Relaxed structures from a DFT study of these cases:
- Al on Zn's site with added H near the interface of amorphous HfO2 on amorphous InGaZn4O7
- Al on Zn's site near the interface of amorphous HfO2 on amorphous InGaZn4O7

They can include metastable forms and reference structures, such as a clean host or a free molecule. Learned potentials proposed many of the starting structures, and made any amorphous part.

A periodic cell (Ga11HHf40In11O157Zn44, net moment 1 μB), relaxed in r2SCAN:
264
Lattice="11 0 0 0 11 0 0 0 26.5684" pbc="T T T"
O 4.386 8.607 0.129
O 10.946 7.102 0.538
O 2.95 6.464 0.648
In 1.428 2.51 0.81
O 6.765 8.956 0.914
O 9.709 9.48 0.851
Zn 0.149 10.764 1.034
Zn 7.338 7.1 1.106
O 6.172 5.531 1.31
Zn 5.905 1.798 1.434
O 1.299 4.468 1.447
Zn 2.861 8.348 1.448
O 1.859 9.946 1.448
O 5.181 10.976 1.516
In 7.989 10.498 1.576
O 10.838 1.557 1.995
Zn 4.426 6.016 1.96
Zn 3.331 0.031 2.111
Zn 10.17 7.922 2.162
O 7.786 1.44 2.284
O 2.601 1.822 2.419
Zn 5.546 9.131 2.517
Ga 9.287 2.346 2.749
O 5.441 3.216 2.665
O 8.911 4.119 2.695
Zn 6.954 4.381 2.677
O 8.424 7.254 2.77
O 4.242 7.79 2.87
Zn 1.459 5.19 3.178
O 3.45 5.401 3.588
O 0.123 6.525 3.616
O 7.063 9.963 3.574
Zn 0.972 1.802 3.679
In 3.662 3.186 3.653
O 10.287 9.174 3.873
O 4.006 10.587 3.984
In 9.062 5.733 4.112
Zn 5.8 0.261 4.347
O 1.666 3.521 4.372
O 9.945 1.837 4.484
O 2.21 8.364 4.548
Zn 8.241 8.716 4.468
O 7.094 4.919 4.636
Ga 3.623 7.026 4.607
Ga 0.425 7.962 4.741
Zn 10.178 10.911 4.735
O 4.965 2.055 5.044
O 1.288 0.302 5.088
Ga 2.762 10.034 5.149
Zn 6.007 3.587 5.291
O 8.314 7.204 5.663
O 5.074 7.391 5.689
O 10.097 4.992 5.835
Zn 1.109 4.725 5.87
Zn 9.738 3.098 5.976
Zn 6.576 6.212 6.13
O 8.956 10.238 6.095
O 2.427 6.13 6.205
O 6.046 10.844 6.353
Ga 1.22 1.366 6.637
O 0.136 7.912 6.554
Zn 5.348 8.978 6.746
Zn 4.711 1.292 6.786
O 0.568 3.045 6.898
O 5.288 4.536 6.876
O 3.307 9.494 6.879
Ga 7.748 0.277 6.96
O 8.194 2.25 7.013
In 9.486 6.593 7.33
O 2.877 1.125 7.41
Zn 10.351 9.545 7.425
Zn 3.662 5.343 7.506
Zn 2.012 7.713 7.515
O 0.026 0.402 7.671
H 8.636 2.209 7.881
O 7.597 5.555 7.951
O 6.351 8.368 8.349
O 5.249 2.026 8.505
In 6.452 3.757 8.481
Ga 2.677 10.482 8.47
Zn 0.647 3.897 8.71
O 10.677 5.568 8.73
O 7.697 0.23 8.776
O 3.448 6.951 8.847
O 9.431 8.391 8.77
O 1.371 9.182 8.752
O 2.609 4.175 8.895
Zn 3.308 2.376 9.212
Ga 0.223 0.948 9.434
Zn 4.647 8.373 9.459
Zn 5.745 0.551 9.645
In 6.761 6.504 9.623
O 4.186 10.265 9.606
O 2.027 0.807 9.831
O 10.628 2.62 9.785
In 7.733 9.344 9.839
O 5.332 4.944 10.042
In 10.967 8.963 10.349
O 7.351 3.148 10.423
O 10.104 10.9 10.396
Zn 8.234 1.377 10.492
In 3.254 5.554 10.46
Ga 10.3 5.934 10.466
O 8.448 6.148 10.888
O 6.058 8.035 10.874
O 4.074 2.119 11.037
O 0.594 7.11 11.044
O 6.9 0.005 11.124
Zn 5.565 3.378 11.393
In 3.323 0.008 11.539
O 8.968 8.879 11.531
Zn 8.419 4.293 11.645
O 10.42 4.568 11.724
Zn 10.762 2.643 11.758
O 1.581 9.8 11.911
O 2.277 4.613 12.089
O 3.723 6.905 12.11
Zn 2.08 7.969 12.192
O 9.084 1.619 12.319
Zn 9.43 10.652 12.266
Zn 2.734 2.687 12.395
Zn 8.312 7.399 12.569
Ga 5.171 7.971 12.598
O 4.706 9.761 12.6
O 1.009 1.834 12.961
Zn 6.373 10.802 12.972
Zn 0.562 5.456 13.08
O 5.136 4.031 13.185
O 6.558 7.038 13.424
O 3.701 0.961 13.461
O 8.18 4.123 13.57
Zn 3.478 5.139 13.62
Zn 1.048 10.881 13.696
O 6.537 1.639 13.8
O 1.39 7.128 13.783
Ga 8.27 2.294 13.892
O 9.563 6.668 13.888
O 10.218 9.984 13.892
Zn 6.481 5.102 13.983
Zn 10.749 8.133 14.343
O 7.167 9.596 14.291
O 2.94 3.222 14.394
O 10.927 4.275 14.638
Zn 4.075 10.277 14.607
Hf 4.794 2.253 14.687
O 4.524 8.212 14.72
O 2.185 9.729 14.874
Hf 1.128 2.699 14.984
O 9.325 1.537 15.196
Hf 9.277 5.261 15.347
O 3.103 5.764 15.446
Hf 2.584 7.722 15.424
Hf 8.747 10.332 15.382
Hf 6.513 7.851 15.537
O 0.987 0.859 15.599
O 7.263 5.899 15.62
O 4.756 0.694 16.019
O 5.092 3.773 16.049
O 8.475 8.348 16.115
O 8.19 3.757 16.23
O 0.651 7.948 16.164
O 7.528 0.472 16.538
O 10.249 10.002 16.635
O 1.828 3.316 16.809
Hf 1.312 10.278 16.867
O 5.376 6.575 17.017
O 5.877 9.108 17.014
Hf 3.379 4.639 17.129
O 9.815 6.024 17.126
Hf 8.726 2.07 17.236
O 2.906 8.783 17.187
Hf 6.597 4.718 17.381
Hf 10.105 8.028 17.474
Hf 5.841 0.076 17.666
O 1.947 0.696 18.084
O 10.244 3.514 18.066
Hf 4.469 7.925 18.194
O 10.156 1.029 18.296
O 7.237 2.87 18.338
O 2.969 6.234 18.324
Hf 0.905 2.302 18.512
O 4.883 4.276 18.507
O 0.341 9.381 18.648
O 7.681 5.816 18.744
O 8.749 8.66 18.918
O 7.496 0.294 19
O 4.729 9.879 18.971
O 5.086 1.488 19.207
O 2.312 3.799 19.217
Hf 9.565 5.108 19.186
O 0.269 6.826 19.311
Hf 9.357 10.6 19.566
O 5.625 7.41 19.832
Hf 4.183 3.224 20.087
Hf 1.832 5.665 20.09
Hf 7.204 1.983 20.323
Hf 7.653 7.675 20.291
O 8.645 3.632 20.383
Hf 1.067 8.77 20.382
O 0.627 1.986 20.512
O 2.74 7.559 20.631
O 2.39 10.308 20.569
Hf 4.351 10.964 20.562
O 10.941 4.661 20.736
O 8.981 1.114 20.846
O 8.971 6.392 20.943
O 5.889 3.407 21.111
O 10.87 10.334 21.052
O 3.33 1.664 21.184
O 3.566 4.989 21.198
O 8.338 9.506 21.283
O 6.159 0.508 21.432
Hf 10.012 2.734 21.562
Hf 4.682 7.357 21.672
Hf 1.581 0.715 21.845
O 4.706 9.428 21.887
O 10.95 7.97 22.058
O 6.703 7.966 22.158
O 1.397 5.919 22.315
Hf 10.208 5.886 22.476
O 5.739 5.866 22.647
O 7.846 2.52 22.666
Hf 6.59 10.018 22.707
Hf 9.882 9.853 22.845
O 10.831 1.134 22.945
O 1.714 3.217 22.923
Hf 6.532 4.049 22.977
O 1.628 9.709 23.006
Hf 2.934 4.642 23.138
O 10.294 3.927 23.203
O 8.268 5.464 23.45
O 3.569 7.288 23.366
Hf 1.538 7.695 23.455
O 4.612 3.462 23.632
O 8.276 10.867 23.555
O 2.37 0.974 23.785
O 8.834 8.242 23.771
Hf 7.101 7.061 24.093
O 5.716 0.59 24.239
Hf 0.525 2.454 24.474
O 10.955 6.701 24.472
O 6.055 8.88 24.502
Hf 7.752 1.487 24.647
O 10.771 9.662 24.734
O 2.456 5.664 24.844
Hf 4.057 1.869 24.864
Zn 9.125 4.126 24.898
O 7.164 3.551 24.976
Hf 1.837 10.413 25.005
O 9.536 2.085 25.105
O 5.592 6.102 25.256
O 2.132 8.391 25.283
Hf 3.905 7.152 25.469
O 2.381 2.91 25.558
Hf 9.842 8.085 25.637
O 10.974 4.091 25.739
O 3.656 0.017 25.778
O 8.179 6.99 25.908
O 0.803 0.868 26.034
Hf 5.558 10.171 26.063
O 7.29 0.367 26.306
Zn 5.894 4.39 26.258
O 5.075 2.607 26.411
Hf 1.087 5.637 26.383

A periodic cell (Ga11HHf40In11O157Zn44, charge -1), relaxed in r2SCAN:
264
Lattice="11 0 0 0 11 0 0 0 26.5684" pbc="T T T"
O 4.385 8.591 0.133
O 10.946 7.097 0.544
O 2.954 6.454 0.668
In 1.473 2.505 0.84
O 9.714 9.479 0.847
O 6.751 8.95 0.933
Zn 0.153 10.769 1.023
Zn 7.335 7.093 1.117
O 6.17 5.528 1.309
Zn 5.889 1.788 1.445
O 1.874 9.954 1.431
O 1.288 4.463 1.508
Zn 2.88 8.353 1.475
O 5.164 10.973 1.506
In 7.985 10.486 1.579
O 10.865 1.563 1.938
Zn 4.428 5.994 1.991
Zn 3.32 0.053 2.144
O 7.808 1.444 2.229
Zn 10.178 7.917 2.177
O 2.612 1.852 2.487
O 5.381 3.231 2.591
Zn 5.532 9.142 2.551
Ga 9.313 2.345 2.695
O 8.896 4.108 2.682
Zn 6.917 4.35 2.703
O 8.431 7.261 2.754
O 4.242 7.778 2.887
Zn 1.444 5.134 3.284
O 3.442 5.403 3.617
O 0.113 6.501 3.643
O 7.048 9.988 3.579
Zn 0.991 1.842 3.712
In 3.715 3.214 3.764
O 10.308 9.163 3.873
O 3.996 10.538 3.976
In 9.025 5.731 4.112
Zn 5.768 0.265 4.397
O 10.042 1.828 4.393
O 1.711 3.515 4.515
Zn 8.237 8.763 4.493
O 7.067 4.905 4.603
Ga 3.606 7.016 4.639
O 2.201 8.352 4.577
Zn 10.193 10.915 4.71
Ga 0.418 7.936 4.767
O 4.954 2.048 5.035
O 1.293 0.306 5.122
Ga 2.752 10.035 5.17
Zn 6.363 3.337 5.44
O 8.293 7.22 5.622
O 5.049 7.385 5.723
O 10.023 4.947 5.849
Zn 9.487 3.038 5.883
Zn 1.044 4.668 6.068
Zn 6.523 6.145 6.107
O 8.934 10.274 6.054
O 7.771 2.159 6.167
O 2.421 6.091 6.258
O 5.978 10.815 6.373
O 0.126 7.914 6.577
Ga 1.183 1.387 6.669
Ga 7.706 0.427 6.827
Zn 4.721 1.354 6.811
Zn 5.357 8.978 6.765
O 0.342 2.976 6.944
O 5.415 4.471 6.87
O 3.292 9.511 6.891
In 9.426 6.643 7.312
O 2.863 1.17 7.415
Zn 10.279 9.563 7.366
Zn 3.747 5.247 7.473
Zn 2.086 7.694 7.545
O 0.093 0.319 7.714
O 7.53 5.763 7.936
H 8.541 3.345 8.13
Zn 10.182 3.624 8.445
O 6.364 8.478 8.395
O 5.298 2.084 8.515
In 6.652 3.757 8.486
Ga 2.677 10.512 8.47
O 7.769 0.332 8.666
O 10.53 5.49 8.706
O 9.445 8.408 8.741
O 2.774 4.224 8.848
O 1.474 9.131 8.822
O 3.545 6.995 8.851
Zn 3.312 2.442 9.198
Ga 0.222 0.881 9.472
Zn 4.657 8.45 9.49
Zn 5.822 0.598 9.591
O 4.208 10.345 9.6
In 6.738 6.564 9.656
O 2.014 0.846 9.845
In 7.791 9.43 9.764
O 10.29 2.383 9.914
O 5.407 4.963 10.066
In 10.991 8.89 10.312
Zn 8.368 1.468 10.361
In 3.293 5.535 10.399
O 10.148 10.775 10.411
O 7.324 3.143 10.548
Ga 10.304 5.878 10.46
O 8.451 6.125 10.895
O 6.054 8.072 10.905
O 4.053 2.132 11.047
O 0.603 7.051 11.023
O 6.986 0.037 11.053
Zn 5.549 3.385 11.382
In 3.344 0.036 11.524
O 8.941 8.834 11.501
Zn 8.39 4.306 11.692
O 10.417 4.521 11.725
Zn 10.71 2.602 11.84
O 1.632 9.79 11.922
O 2.289 4.63 12.078
O 3.734 6.885 12.112
Zn 2.102 7.954 12.171
Zn 9.378 10.599 12.239
O 9.071 1.549 12.363
Zn 2.72 2.712 12.381
Zn 8.29 7.383 12.554
Ga 5.168 7.975 12.6
O 4.73 9.782 12.594
Zn 6.419 10.796 12.895
O 1.022 1.825 12.972
Zn 0.601 5.431 13.049
O 5.137 4.021 13.198
O 6.545 7.022 13.436
O 3.69 0.963 13.472
O 8.186 4.102 13.614
Zn 3.498 5.163 13.591
Zn 1.053 10.86 13.673
O 6.526 1.609 13.801
O 1.385 7.128 13.765
Ga 8.256 2.261 13.891
O 9.54 6.659 13.891
O 10.22 9.968 13.877
Zn 6.476 5.087 14.005
Zn 10.739 8.117 14.32
O 7.178 9.594 14.264
O 2.941 3.233 14.396
O 10.943 4.275 14.63
Zn 4.084 10.281 14.586
Hf 4.79 2.249 14.672
O 4.52 8.218 14.708
O 2.189 9.735 14.882
Hf 1.14 2.696 14.988
O 9.317 1.535 15.217
Hf 9.284 5.247 15.341
O 3.112 5.771 15.433
Hf 2.576 7.726 15.411
Hf 8.75 10.333 15.363
Hf 6.515 7.847 15.527
O 0.982 0.859 15.603
O 7.27 5.897 15.631
O 4.751 0.699 16.026
O 5.103 3.773 16.049
O 8.466 8.354 16.114
O 0.643 7.943 16.151
O 8.198 3.759 16.261
O 7.523 0.459 16.535
O 10.246 10.002 16.627
O 1.838 3.316 16.817
Hf 1.308 10.278 16.86
O 5.373 6.568 17.014
O 5.866 9.104 17.002
Hf 3.392 4.64 17.11
O 9.817 6.023 17.127
Hf 8.722 2.054 17.244
O 2.898 8.767 17.187
Hf 6.602 4.712 17.386
Hf 10.095 8.03 17.461
Hf 5.836 0.071 17.656
O 1.947 0.689 18.085
O 10.252 3.508 18.074
Hf 4.463 7.917 18.189
O 10.159 1.024 18.302
O 7.232 2.863 18.348
O 2.971 6.22 18.322
Hf 0.91 2.297 18.517
O 4.881 4.269 18.508
O 0.329 9.376 18.646
O 7.683 5.813 18.753
O 8.743 8.652 18.915
O 7.503 0.295 18.994
O 4.732 9.869 18.969
O 5.081 1.48 19.207
O 2.31 3.785 19.235
Hf 9.569 5.104 19.188
O 0.278 6.823 19.323
Hf 9.357 10.591 19.566
O 5.623 7.404 19.832
Hf 4.184 3.219 20.088
Hf 1.839 5.655 20.092
Hf 7.206 1.977 20.325
Hf 7.653 7.668 20.292
O 8.648 3.627 20.385
Hf 1.064 8.754 20.376
O 0.63 1.981 20.52
O 2.746 7.556 20.621
O 2.389 10.296 20.557
Hf 4.349 10.955 20.557
O 10.944 4.654 20.739
O 8.984 1.107 20.848
O 8.976 6.389 20.944
O 5.891 3.399 21.115
O 10.874 10.327 21.053
O 3.329 1.653 21.187
O 3.574 4.993 21.197
O 8.344 9.499 21.279
O 6.16 0.496 21.423
Hf 10.013 2.727 21.569
Hf 4.682 7.355 21.671
Hf 1.581 0.697 21.842
O 4.697 9.424 21.894
O 10.948 7.97 22.059
O 6.7 7.969 22.157
O 1.398 5.921 22.315
Hf 10.212 5.879 22.48
O 5.749 5.863 22.636
O 7.85 2.516 22.664
Hf 6.584 10.021 22.717
Hf 9.877 9.847 22.843
O 10.841 1.135 22.946
O 1.737 3.242 22.963
Hf 6.543 4.049 22.979
O 1.65 9.701 23.002
O 10.299 3.923 23.206
Hf 2.955 4.671 23.15
O 8.273 5.467 23.448
O 3.559 7.238 23.363
Hf 1.529 7.692 23.463
O 8.279 10.872 23.547
O 4.624 3.469 23.633
O 2.369 0.976 23.779
O 8.825 8.25 23.777
Hf 7.098 7.059 24.095
O 5.724 0.579 24.217
Hf 0.545 2.445 24.488
O 10.945 6.701 24.466
O 6.048 8.87 24.502
Hf 7.754 1.482 24.657
O 10.784 9.643 24.722
Hf 4.07 1.862 24.848
Zn 9.143 4.117 24.904
O 2.445 5.647 24.875
O 7.184 3.556 24.976
Hf 1.85 10.408 25.003
O 9.543 2.076 25.103
O 5.589 6.088 25.246
O 2.145 8.384 25.28
Hf 3.898 7.132 25.484
O 2.407 2.89 25.59
Hf 9.841 8.08 25.641
O 3.669 0.005 25.756
O 10.993 4.081 25.752
O 8.173 6.993 25.909
O 0.82 0.859 26.017
Hf 5.557 10.155 26.073
O 7.302 0.327 26.285
Zn 5.91 4.38 26.272
O 5.12 2.576 26.373
Hf 1.095 5.619 26.437

A periodic cell (Ga11HHf40In11O157Zn44, charge +1), relaxed in r2SCAN:
264
Lattice="11 0 0 0 11 0 0 0 26.5684" pbc="T T T"
O 4.361 8.563 0.185
O 10.938 7.09 0.56
O 2.886 6.423 0.727
In 1.428 2.501 0.818
O 6.747 8.916 0.926
O 9.694 9.466 0.881
Zn 0.144 10.745 1.025
Zn 7.309 7.064 1.081
O 6.163 5.512 1.336
Zn 5.881 1.756 1.438
O 1.156 4.445 1.476
Zn 2.818 8.329 1.47
O 5.146 10.939 1.524
O 1.825 9.925 1.573
In 7.953 10.472 1.588
O 10.846 1.522 2.007
Zn 4.421 5.958 2.001
Zn 3.309 0.042 2.148
Zn 10.191 7.956 2.171
O 7.774 1.383 2.362
O 2.606 1.872 2.446
Zn 5.461 9.086 2.491
O 5.36 3.235 2.561
O 8.864 4.044 2.623
Zn 6.9 4.321 2.714
Ga 9.296 2.287 2.784
O 8.445 7.194 2.765
Zn 1.571 5.492 2.942
O 4.185 7.715 2.925
O 3.365 5.302 3.632
O 0.131 6.554 3.594
O 6.992 9.875 3.553
Zn 1.019 1.682 3.656
In 3.764 3.094 3.799
In 9.122 5.617 3.994
O 10.211 9.153 3.963
O 3.986 10.613 4.017
Zn 8.155 8.555 4.262
Zn 5.825 0.185 4.409
O 10.025 1.876 4.51
O 7.157 4.962 4.626
O 2.169 8.339 4.624
Ga 3.569 6.977 4.676
Ga 0.382 7.952 4.803
Zn 10.216 10.923 4.82
O 5.197 2.053 5.026
O 1.978 2.961 4.959
O 1.263 0.226 5.113
Ga 2.747 10.022 5.171
Zn 6.442 3.429 5.496
O 10.109 4.894 5.713
O 5.038 7.371 5.721
O 8.303 7.368 5.818
Zn 1.158 4.609 5.871
Zn 9.62 2.994 6.131
Zn 6.547 6.198 6.107
O 8.852 10.535 6.106
O 2.401 6.079 6.169
Ga 1.431 1.666 6.401
O 6.011 10.832 6.416
O 0.007 7.814 6.593
Zn 4.747 1.345 6.755
O 7.802 2.479 6.762
Zn 5.302 8.969 6.816
O 5.371 4.548 6.866
O 3.313 9.512 6.891
Ga 7.643 0.587 6.984
O 0.434 3.098 7.032
Zn 9.22 8.918 6.955
O 2.934 1.185 7.35
In 9.54 6.265 7.272
Zn 3.75 5.403 7.464
Zn 1.946 7.758 7.532
O 0.179 0.583 7.585
H 0.368 10.623 7.581
O 7.663 5.516 7.952
O 6.243 8.35 8.408
Ga 2.744 10.558 8.444
O 5.259 2.079 8.503
In 6.577 3.72 8.451
O 1.332 9.339 8.646
O 3.404 6.974 8.733
O 7.665 0.317 8.782
Zn 0.729 3.931 8.799
O 10.754 5.589 8.782
O 9.159 8.283 8.754
O 2.667 4.224 8.906
Zn 3.366 2.44 9.206
Ga 0.307 1.041 9.419
In 6.837 6.57 9.581
O 4.209 10.29 9.625
Zn 5.732 0.639 9.674
Zn 4.555 8.337 9.665
O 2.104 0.892 9.782
O 10.697 2.676 9.854
In 7.597 9.437 9.887
O 5.398 5.024 10.022
In 10.769 8.986 10.024
O 10.124 10.971 10.28
Zn 8.303 1.413 10.443
O 7.4 3.192 10.425
In 3.323 5.631 10.423
Ga 10.33 6.007 10.503
O 8.484 6.16 10.888
O 0.548 7.302 10.927
O 6.222 8.087 10.932
O 4.116 2.201 11.044
O 6.897 0.114 11.137
Zn 5.61 3.462 11.371
In 3.379 0.09 11.548
O 3.72 7.423 11.546
O 8.985 8.962 11.469
Zn 8.488 4.327 11.64
O 10.532 4.653 11.749
Zn 10.802 2.705 11.799
O 1.616 10.035 11.979
Zn 1.982 8.162 12.056
O 2.474 4.772 12.166
Zn 9.598 10.683 12.202
O 9.146 1.641 12.294
Zn 2.799 2.764 12.424
Zn 8.298 7.484 12.524
Ga 5.168 8.05 12.595
O 4.776 9.863 12.634
O 1.068 1.957 12.993
Zn 6.452 10.851 12.989
Zn 0.684 5.49 13.108
O 5.192 4.048 13.199
O 6.546 7.045 13.391
O 3.752 1.048 13.463
O 8.25 4.141 13.555
O 1.467 7.212 13.667
Zn 1.098 10.947 13.72
O 6.604 1.662 13.84
Zn 3.556 5.037 13.822
Ga 8.334 2.311 13.871
O 9.545 6.728 13.868
O 10.251 10.021 13.879
Zn 6.553 5.128 13.953
Zn 10.774 8.16 14.275
O 7.208 9.586 14.276
O 2.975 3.231 14.46
O 10.988 4.353 14.649
O 4.524 8.16 14.61
Zn 4.102 10.323 14.579
Hf 4.854 2.26 14.714
O 2.24 9.784 14.913
Hf 1.143 2.737 15.023
O 9.373 1.566 15.192
Hf 9.308 5.311 15.332
Hf 2.585 7.755 15.376
Hf 8.782 10.341 15.37
O 3.069 5.792 15.52
Hf 6.538 7.861 15.503
O 1.006 0.888 15.609
O 7.287 5.92 15.606
O 4.792 0.697 16.017
O 5.099 3.806 16.062
O 0.645 7.923 16.092
O 8.484 8.367 16.124
O 8.227 3.792 16.226
O 7.572 0.47 16.545
O 10.287 10.007 16.617
O 1.837 3.337 16.85
Hf 1.344 10.292 16.875
O 5.39 6.563 17.01
O 5.857 9.109 16.96
O 9.828 6.034 17.137
Hf 8.762 2.093 17.214
Hf 3.388 4.655 17.202
O 2.912 8.744 17.174
Hf 6.613 4.717 17.37
Hf 10.124 8.038 17.451
Hf 5.869 0.063 17.664
O 1.968 0.705 18.095
O 10.259 3.514 18.074
Hf 4.485 7.91 18.179
O 10.159 1.023 18.303
O 7.248 2.838 18.313
O 3.006 6.239 18.413
Hf 0.912 2.3 18.533
O 4.908 4.257 18.533
O 0.377 9.357 18.624
O 7.686 5.806 18.75
O 8.778 8.633 18.928
O 7.484 0.239 19.018
O 4.748 9.862 18.957
O 5.1 1.472 19.215
O 2.325 3.793 19.248
Hf 9.568 5.106 19.196
O 0.293 6.813 19.349
Hf 9.355 10.586 19.562
O 5.617 7.399 19.846
Hf 4.194 3.203 20.108
Hf 1.831 5.644 20.149
Hf 7.199 1.954 20.304
Hf 7.654 7.661 20.297
O 8.641 3.605 20.377
Hf 1.055 8.736 20.382
O 0.62 1.97 20.526
O 2.388 10.279 20.56
Hf 4.351 10.934 20.555
O 2.703 7.534 20.744
O 10.93 4.645 20.759
O 8.969 1.086 20.85
O 8.963 6.371 20.956
O 10.862 10.299 21.048
O 5.903 3.377 21.125
O 3.33 1.634 21.184
O 3.584 4.971 21.236
O 8.334 9.481 21.293
O 6.153 0.485 21.438
Hf 9.993 2.708 21.573
Hf 4.682 7.322 21.69
Hf 1.577 0.684 21.835
O 4.695 9.4 21.891
O 10.946 7.934 22.077
O 6.698 7.942 22.174
O 1.392 5.868 22.361
Hf 10.198 5.859 22.492
O 7.863 2.491 22.691
O 5.75 5.838 22.682
Hf 6.568 9.998 22.719
Hf 9.866 9.82 22.841
O 10.828 1.097 22.947
O 1.723 3.189 22.94
Hf 6.54 4.014 22.988
O 1.629 9.678 23.001
O 10.294 3.891 23.216
Hf 2.946 4.608 23.169
O 3.585 7.243 23.407
Hf 1.557 7.67 23.442
O 8.272 5.432 23.465
O 4.62 3.421 23.641
O 8.264 10.825 23.578
O 2.359 0.946 23.783
O 8.839 8.197 23.778
Hf 7.09 7.028 24.1
O 5.707 0.54 24.244
Hf 0.523 2.413 24.471
O 10.974 6.671 24.506
O 6.039 8.839 24.525
Hf 7.748 1.454 24.661
O 10.761 9.642 24.741
Hf 4.052 1.827 24.861
Zn 9.116 4.08 24.903
O 2.475 5.612 24.897
O 7.163 3.522 24.993
Hf 1.823 10.382 24.987
O 9.534 2.034 25.119
O 5.583 6.076 25.295
O 2.129 8.362 25.289
Hf 3.888 7.107 25.51
O 2.379 2.874 25.57
Hf 9.84 8.06 25.636
O 10.963 4.047 25.739
O 3.64 10.966 25.776
O 8.181 6.96 25.915
O 0.814 0.834 26.049
Hf 5.537 10.131 26.069
O 7.254 0.349 26.334
Zn 5.884 4.35 26.278
O 5.082 2.557 26.393
Hf 1.036 5.612 26.353
